Relaxed surfaces of Ba4ZnGa12P6Sn4 (I-43m)

Miller indices refer to the conventional cell with roughly a = 10.9 Å. A slab's termination, or an adsorbate's site, needn't be the most stable one. Unless it was free, the lattice is the bulk crystal's, which may come from another functional.

A (110) slab (8 Ba, 24 Ga, 12 P, 8 Sn and 2 Zn atoms), relaxed in r2SCAN with the first 22 atoms held:
54
Lattice="9.4174 0 0 -3.1391 8.8788 0 0 0 29.8862" pbc="T T F"
Ga 8.116 2.039 12.057
Ga -0.783 8.332 12.057
Ba 5.161 7.299 12.852
Ga 6.006 1.293 13.35
Ga -0.783 6.093 13.35
Sn 0.893 1.263 13.402
P 4.709 3.33 13.667
P 1.57 5.549 13.667
Ga 2.356 3.332 14.297
Zn 0 0 15.589
Ba 3.352 0 15.589
Sn 6.739 0 15.589
Ba -1.117 3.16 15.589
Ga 4.977 4.8 15.589
Ga 2.867 6.293 15.589
Sn -2.246 6.354 15.589
Ga 2.356 3.332 16.882
P 4.709 3.33 17.512
P 1.57 5.549 17.512
Sn 0.893 1.263 17.776
Ga 6.006 1.293 17.829
Ga -0.783 6.093 17.829
Sn 4.111 1.891 7.537
Sn 0.412 4.507 7.537
Zn 2.983 4.218 8.007
Ba 6.581 4.204 8.292
Ba 1.77 7.606 8.292
Ga 1.959 0.649 8.464
Ga -0.041 2.064 8.464
Ga 5.655 7.997 8.708
P 7.728 1.127 9.894
Sn 4.138 5.851 9.932
P -1.513 7.662 9.894
Ga 5.35 1.666 10.059
Ga -0.213 5.599 10.059
Ba 2.211 3.127 10.907
Ga 5.487 3.938 11.435
Ga 1.884 6.486 11.435
P 4.693 0.009 11.742
P -1.556 4.428 11.742
Ba 4.953 7.005 18.2
Ga 8.136 2.042 19.1
Ga -0.786 8.351 19.1
P 7.736 4.421 19.377
P 1.59 8.767 19.377
Ga 5.366 3.983 19.85
Ga 1.966 6.387 19.85
Ga 5.818 1.61 20.627
Ga -0.422 6.022 20.627
Ba 1.659 2.347 21.03
P 8.018 1.186 21.377
Ga 5.514 7.798 21.411
P -1.555 7.955 21.377
Sn 3.961 5.602 21.496

A (100) slab (8 Ba, 24 Ga, 12 P, 8 Sn and 2 Zn atoms), relaxed in r2SCAN with the first 22 atoms held:
54
Lattice="10.8743 0 0 0 10.8743 0 0 0 26.6743" pbc="T T F"
Ga 6.793 0.914 11.532
Ga 9.96 4.081 11.532
Ga 0.914 6.793 11.532
Ga 4.081 9.96 11.532
Ga 4.523 4.523 11.974
Ga 6.351 6.351 11.974
Sn 9.328 1.546 12.165
Sn 1.546 9.328 12.165
Ba 1.935 1.935 12.554
Ba 8.939 8.939 12.554
P 5.437 0 13.337
P 0 5.437 13.337
Ba 7.372 3.502 14.12
Ba 3.502 7.372 14.12
Sn 3.891 3.891 14.509
Sn 6.983 6.983 14.509
Ga 9.96 0.914 14.7
Ga 0.914 9.96 14.7
Ga 4.523 1.356 15.142
Ga 1.356 4.523 15.142
Ga 9.518 6.351 15.142
Ga 6.351 9.518 15.142
P 5.437 0 7.903
Ba 8.169 1.636 8.579
Ba 2.706 9.238 8.579
Sn 1.51 1.556 8.788
Sn 9.364 9.318 8.788
Ga 4.129 1.047 9.554
Ga 6.336 4.602 9.605
Ga 4.538 6.272 9.605
Ga 6.745 9.827 9.554
Ga 0.978 3.801 9.882
Ga 9.896 7.073 9.882
Zn 0 0 10.47
P 5.436 2.684 10.699
P 2.614 5.368 10.659
P 8.26 5.507 10.659
P 5.439 8.191 10.699
P 8.051 0.069 16.016
P 10.873 2.754 15.975
P 0.002 8.121 15.975
P 2.823 10.805 16.016
Zn 5.437 5.437 16.204
Ga 6.416 1.636 16.792
Ga 4.459 9.238 16.792
Ga 0.899 0.835 17.069
Ga 9.567 4.39 17.12
Ga 1.308 6.484 17.12
Ga 9.975 10.039 17.069
Sn 6.947 3.881 17.886
Sn 3.927 6.993 17.886
Ba 2.732 3.801 18.095
Ba 8.143 7.073 18.095
P 0 5.437 18.771

A (110) slab (16 Ba, 48 Ga, 24 P, 16 Sn and 4 Zn atoms), relaxed in r2SCAN with the first 48 atoms held:
108
Lattice="9.4174 0 0 -3.1391 17.7576 0 0 0 31.1785" pbc="T T F"
Sn 4.032 7.616 12.11
Sn -2.246 16.495 12.11
P 4.709 3.33 12.375
P 7.848 5.549 12.375
P -1.57 12.208 12.375
P 1.57 14.428 12.375
Ga 5.495 5.546 13.005
Ga -0.783 14.425 13.005
Zn 0 0 14.297
Ba 3.352 0 14.297
Sn 6.739 0 14.297
Sn 0.893 2.525 14.297
Ga 6.006 2.586 14.297
Ga 8.116 4.079 14.297
Ba 2.022 5.718 14.297
Sn 0.461 8.879 14.297
Zn 3.139 8.879 14.297
Ba 6.491 8.879 14.297
Sn 4.032 11.404 14.297
Ga -0.272 11.465 14.297
Ga 1.838 12.957 14.297
Ba 5.161 14.597 14.297
Ga 5.495 5.546 15.589
Ga -0.783 14.425 15.589
P 4.709 3.33 16.219
P 7.848 5.549 16.219
P -1.57 12.208 16.219
P 1.57 14.428 16.219
Ga 2.356 2.785 16.537
Ga -0.272 7.586 16.537
Sn 4.032 7.616 16.484
Ga 5.495 11.664 16.537
Sn -2.246 16.495 16.484
Ga 2.867 16.464 16.537
Ba 8.3 1.58 17.034
Ba 2.022 10.459 17.034
Ga 2.356 0.547 17.829
Ga 1.838 6.84 17.829
Ga 5.495 9.426 17.829
Ga 4.977 15.718 17.829
P 4.709 0 18.142
P 1.57 4.439 18.142
P -1.57 8.879 18.142
P 4.709 13.318 18.142
Ga 4.977 2.4 18.454
Ga -0.783 4.986 18.454
Ga -1.301 11.279 18.454
Ga 2.356 13.865 18.454
Sn 7.076 3.33 8.384
Sn 0.324 12.413 8.351
P 1.564 0.981 8.541
Ga 8.63 1.14 8.467
P 1.84 7.738 8.646
P 4.816 9.819 8.554
P 4.8 16.646 8.553
Ba 4.773 6.676 8.723
Ba -1.651 15.551 8.745
Ga 5.838 11.75 9.22
Ga 2.709 2.891 9.296
Ga -0.323 7.257 9.26
Ga 2.621 16.189 9.297
Ga 5.102 2.51 10.04
Ga 2.005 13.847 10.025
Ga 8.505 4.908 10.053
Ga -1.06 11.251 10.234
P 4.527 13.309 10.469
P 4.727 0.145 10.569
P 1.425 4.381 10.603
P -1.47 8.907 10.584
Ba 2.341 10.324 10.574
Ga 2.359 0.534 10.807
Ga 1.883 6.729 10.804
Ga 5.618 9.386 10.773
Ga 4.945 15.694 10.81
Ba 8.115 1.857 11.658
Ga 2.388 2.758 12.115
Ga -0.211 7.52 12.132
Ga 5.514 11.666 12.077
Ga 2.829 16.441 12.107
Ba 5.323 5.803 18.972
Ba -0.781 14.935 19.082
Ga 2.849 3.233 19.814
Ga -0.987 7.233 19.817
Ga 6.077 12.158 19.798
Sn 7.177 3.119 19.93
Sn 0.938 11.934 19.902
Ga 2.353 16.095 19.879
P 1.391 7.748 20.014
P 4.723 10.081 19.99
P 1.696 1.024 20.058
P 4.74 16.694 20.109
Ga 8.789 1.155 20.65
Ga 2.454 9.778 21.156
Ga 3.005 6.784 21.442
Ga 4.962 8.26 21.486
Ba 4.804 1.223 21.615
Ba -1.406 10.134 21.555
Ba 3.451 13.288 21.612
Ga 6.288 15.728 21.642
Ba 0.159 4.812 21.664
Zn 6.008 4.638 21.943
Zn -0.091 13.523 21.89
Ga -1.086 17.101 22.043
Sn 6.741 13.248 22.304
Sn 3.407 4.3 22.391
Sn 7.109 7.003 22.367
Sn 1.191 15.771 22.405
Ga 1.152 1.582 22.647

A (211) slab (12 Ba, 36 Ga, 18 P, 12 Sn and 3 Zn atoms), relaxed in r2SCAN with the first 30 atoms held:
81
Lattice="9.4174 0 0 0 15.3785 0 0 0 29.1182" pbc="T T F"
Ba 2.022 2.737 12.339
Ba 2.022 12.642 12.339
Ba 8.3 7.689 12.641
P 4.709 5.767 12.81
Ga 2.356 6.397 12.813
Ga 2.356 8.982 12.813
P 4.709 9.612 12.81
Ga 5.495 3.532 13.373
Ga 5.495 11.846 13.373
Sn 0.461 0 13.92
Zn 3.139 0 13.92
Ba 6.491 0 13.92
P 7.848 3.845 13.92
P 7.848 11.534 13.92
Ga 4.977 7.689 14.28
P 1.57 5.767 15.029
P 1.57 9.612 15.029
Sn 4.032 2.187 15.182
Ga 9.145 2.24 15.213
Ga 9.145 13.139 15.213
Sn 4.032 13.192 15.182
Ga 8.635 5.45 15.574
Ga 8.635 9.929 15.574
Ga 2.867 7.689 15.773
Sn 7.171 7.689 15.834
Ga 1.838 3.532 15.959
Ga 1.838 11.846 15.959
Ba 5.161 4.952 16.779
Ba 5.161 10.426 16.779
Ba 2.022 0 17.08
Ga 8.696 1.345 7.993
P 1.683 1.884 8.231
Ba 7.795 4.415 8.292
P 1.897 13.503 8.357
Ba 5.822 15.139 8.508
Ga 9.113 14.19 8.736
Sn 6.722 7.711 9.101
Ga 2.507 3.783 9.203
Ga 2.635 11.554 9.312
P 4.828 3.834 9.443
P 4.942 11.576 9.389
Zn 9.275 7.703 9.524
Ga 1.933 0.095 9.792
Ba 3.553 7.774 9.984
P 7.832 1.924 10.539
Sn 0.932 9.905 10.549
Sn 0.958 5.487 10.554
Ga 6.129 9.903 10.679
P 7.854 13.461 10.704
Ga 6.011 5.556 10.763
Ga 5.512 2.265 11.152
Ga 5.47 13.08 11.18
Ga 9.16 0.064 11.306
Sn 4.049 0.004 11.399
Ga 8.113 4.145 11.538
Ga 8.159 11.199 11.493
Ga 5.611 1.276 17.205
P 7.903 13.392 17.245
Ga 5.598 14.063 17.161
P 7.945 1.858 17.301
Ga 8.534 4.216 17.845
Ga 8.535 11.175 17.958
P 1.475 3.661 18.281
Ba 0.121 7.852 18.327
P 1.543 11.472 18.335
Sn 3.525 7.573 18.534
Zn 6.203 7.704 18.656
Ga 8.358 15.159 18.798
P 4.649 13.341 19.32
P 4.705 1.914 19.397
Ga 2.905 5.09 19.531
Ga 3.016 9.995 19.563
Ga 2.32 13.273 19.666
Ga 5.943 15.286 19.724
Ga 5.139 4.186 19.983
Sn 7.341 5.616 19.959
Sn 7.319 9.865 20.007
Ga 2.389 2.198 20.112
Ga 5.127 11.162 20.126
Ba 8.331 2.485 20.631
Sn 0.929 15.176 20.78

A (321) slab (16 Ba, 48 Ga, 24 P, 16 Sn and 4 Zn atoms), relaxed in r2SCAN with the first 44 atoms held:
108
Lattice="9.4174 0 0 -3.1391 23.4911 0 0 0 28.7601" pbc="T T F"
Ga 4.977 9.57 12.141
Ga 2.356 1.669 12.508
Sn 7.171 15.332 12.459
Ga 2.867 15.378 12.499
Ga -1.301 20.906 12.614
Ba 8.3 8.02 12.678
P 4.709 1.258 12.986
P 4.709 18.877 12.986
Ga 4.977 16.507 13.476
Ga 2.356 18.462 13.46
Zn 0 5.034 13.713
Ba 3.352 5.034 13.713
Sn 6.739 5.034 13.713
P 1.57 10.907 13.713
P 4.709 22.652 13.713
Ga 2.356 8.606 13.843
Ga -0.783 11.525 13.834
Ba 5.161 12.826 13.91
Sn 0.893 20.612 14.139
Ga 6.006 20.624 14.079
Ga -0.783 14.063 14.323
Ga 2.356 22.861 14.307
P 4.709 8.809 14.439
P 1.57 14.682 14.439
Sn 0.893 2.648 14.539
Ba -1.117 17.746 14.55
Ga 6.006 2.59 14.559
Ga 8.116 1.18 15.048
Sn 0.893 6.943 15.366
Ga 6.006 6.989 15.406
Ga 2.356 16.77 15.414
Ga 1.838 12.516 15.52
Ba -1.117 23.121 15.584
P 7.848 10.487 15.892
P 4.709 16.36 15.892
Ga 8.116 8.117 16.383
Ga 5.495 10.073 16.367
P 4.709 2.517 16.619
P -1.57 14.262 16.619
Sn -2.678 20.135 16.619
Zn 0 20.135 16.619
Ba 3.352 20.135 16.619
Ga 5.495 0.216 16.749
Ga 2.356 3.135 16.741
P 7.944 4.162 7.71
P 7.923 8.046 8.434
Ga 8.676 2.101 8.533
P 1.581 2.219 8.494
Ga 5.825 4.648 8.467
Ga 5.836 7.049 8.944
Ba 4.65 10.303 9.036
Sn 7.122 0.049 9.208
Ga 8.363 5.825 9.365
Ga -0.635 9.675 9.81
Ga 2.665 0.711 9.876
P 1.671 9.712 10.023
P 4.659 3.698 10.249
Ba 4.73 16.888 10.306
Ga 2.264 3.407 10.446
Sn 3.576 13.508 10.398
Ga 5.093 1.356 10.511
P -1.335 19.354 10.689
Zn 6.136 13.44 10.847
Ba 1.573 21.498 10.87
P 4.614 7.535 10.952
Sn 0.837 5.51 11.174
Ga 6.004 5.504 11.197
Ga 5.846 20.096 11.218
Ba 0.386 13.373 11.299
Ga -0.656 17.212 11.288
Ga 5.393 22.578 11.317
Ga 2.251 7.782 11.362
Sn 7.211 11.067 11.442
P 1.678 17.234 11.453
P -1.647 23.064 11.622
Ga 2.862 11.065 11.665
Ba 8.143 2.479 11.818
Ba 8.022 4.34 16.64
Ga -0.194 12.273 17.046
Sn 4.028 12.25 17.064
Ga 2.435 5.71 17.204
Ba 2.195 9.387 17.201
P 7.844 0.452 17.325
P 4.789 6.275 17.365
Ga 5.617 14.583 17.455
Ga -1.418 16.486 17.564
Sn 0.912 17.748 17.565
Ga 5.69 17.672 17.761
Ba 2.567 14.968 18.442
Ga 5.127 4.076 18.535
Ga 5.463 8.337 18.46
Sn 1.033 22.044 18.465
Ga 5.785 22.055 18.48
P 1.508 2.033 18.75
P 7.905 8.076 18.798
Ga -1.324 23.14 18.835
Ga 8.574 2.065 18.939
Ba 6.605 11.496 19.155
Ga 2.787 3.947 19.425
P 1.584 6.021 19.503
Zn 3.062 11.335 19.548
Ba -1.351 19.705 19.535
Ga -0.777 5.931 19.572
Sn 0.52 12.074 19.696
Ga 0.091 9.486 20.005
Sn 7.163 3.854 20.313
Ga 2.115 8.135 20.476
Sn 4.378 9.335 20.753
